Relaxed surfaces of Zr (P6/mmm)

Miller indices refer to the conventional cell with roughly a = 5.0 Å, c = 3.1 Å. A slab's termination, or an adsorbate's site, needn't be the most stable one. Unless it was free, the lattice is the bulk crystal's, which may come from another functional.

A (11-20) slab (Zr12), relaxed in RPBE:
12
Lattice="3.1717 0 0 0 8.8054 0 0 0 22.6257" pbc="T T F"
Zr 1.586 2.927 7.531
Zr 1.586 5.878 7.531
Zr 0 0 7.726
Zr 0 4.403 9.883
Zr 1.586 1.461 10.028
Zr 1.586 7.345 10.028
Zr 1.586 2.942 12.598
Zr 1.586 5.863 12.598
Zr 0 0 12.743
Zr 0 4.403 14.9
Zr 1.586 1.476 15.095
Zr 1.586 7.33 15.095

A (11-20) slab with H added as an adsorbate (HZr24), relaxed in RPBE with the first 12 atoms held:
25
Lattice="6.3433 0 0 0 8.8054 0 0 0 22.6257" pbc="T T F"
Zr 1.586 2.927 6.281
Zr 4.758 2.927 6.281
Zr 1.586 5.878 6.281
Zr 4.758 5.878 6.281
Zr 0 0 6.476
Zr 3.172 0 6.476
Zr 0 4.403 8.633
Zr 3.172 4.403 8.633
Zr 1.586 1.461 8.778
Zr 4.758 1.461 8.778
Zr 1.586 7.345 8.778
Zr 4.758 7.345 8.778
Zr 1.58 5.871 11.348
Zr 4.764 5.871 11.348
Zr 1.582 2.934 11.364
Zr 4.762 2.934 11.364
Zr 0 8.79 11.507
Zr 3.172 8.803 11.472
Zr 3.172 4.443 13.608
Zr 0 4.372 13.692
Zr 1.561 1.491 13.878
Zr 4.782 1.491 13.878
Zr 1.601 7.341 13.862
Zr 4.742 7.341 13.862
H 0 2.553 14.852

A (11-20) slab with H added as an adsorbate (HZr24), relaxed in RPBE with the first 12 atoms held:
25
Lattice="6.3433 0 0 0 8.8054 0 0 0 22.6257" pbc="T T F"
Zr 1.586 2.927 6.281
Zr 4.758 2.927 6.281
Zr 1.586 5.878 6.281
Zr 4.758 5.878 6.281
Zr 0 0 6.476
Zr 3.172 0 6.476
Zr 0 4.403 8.633
Zr 3.172 4.403 8.633
Zr 1.586 1.461 8.778
Zr 4.758 1.461 8.778
Zr 1.586 7.345 8.778
Zr 4.758 7.345 8.778
Zr 4.758 2.98 11.333
Zr 4.758 5.842 11.319
Zr 1.586 2.941 11.352
Zr 1.586 5.882 11.373
Zr 0.014 0.004 11.497
Zr 3.158 0.004 11.497
Zr 0.035 4.398 13.711
Zr 3.136 4.398 13.711
Zr 4.758 1.455 13.77
Zr 4.758 7.306 13.8
Zr 1.586 1.605 13.942
Zr 1.586 7.342 13.874
H 1.586 3.549 14.904

A (11-20) slab with H added as an adsorbate (HZr24), relaxed in RPBE with the first 12 atoms held:
25
Lattice="6.3433 0 0 0 8.8054 0 0 0 22.6257" pbc="T T F"
Zr 1.586 2.927 6.281
Zr 4.758 2.927 6.281
Zr 1.586 5.878 6.281
Zr 4.758 5.878 6.281
Zr 0 0 6.476
Zr 3.172 0 6.476
Zr 0 4.403 8.633
Zr 3.172 4.403 8.633
Zr 1.586 1.461 8.778
Zr 4.758 1.461 8.778
Zr 1.586 7.345 8.778
Zr 4.758 7.345 8.778
Zr 1.586 2.934 11.355
Zr 4.757 2.934 11.355
Zr 1.586 5.871 11.355
Zr 4.757 5.871 11.355
Zr 0 0 11.454
Zr 3.172 0 11.519
Zr 0 4.403 13.639
Zr 3.172 4.403 13.638
Zr 1.562 1.45 13.884
Zr 4.782 1.45 13.884
Zr 1.562 7.355 13.884
Zr 4.782 7.355 13.884
H 0 0 14.846

A (11-20) slab (Zr24), relaxed in RPBE with the first 12 atoms held:
24
Lattice="6.3433 0 0 0 8.8054 0 0 0 22.6257" pbc="T T F"
Zr 1.586 2.927 6.281
Zr 4.758 2.927 6.281
Zr 1.586 5.878 6.281
Zr 4.758 5.878 6.281
Zr 0 0 6.476
Zr 3.172 0 6.476
Zr 0 4.403 8.633
Zr 3.172 4.403 8.633
Zr 1.586 1.461 8.778
Zr 4.758 1.461 8.778
Zr 1.586 7.345 8.778
Zr 4.758 7.345 8.778
Zr 1.586 2.939 11.353
Zr 4.757 2.939 11.353
Zr 1.586 5.868 11.356
Zr 4.757 5.868 11.356
Zr 3.172 0.002 11.504
Zr 0 8.802 11.5
Zr 0 4.399 13.645
Zr 3.172 4.403 13.646
Zr 1.585 1.476 13.859
Zr 4.758 1.476 13.859
Zr 1.587 7.33 13.859
Zr 4.757 7.33 13.859
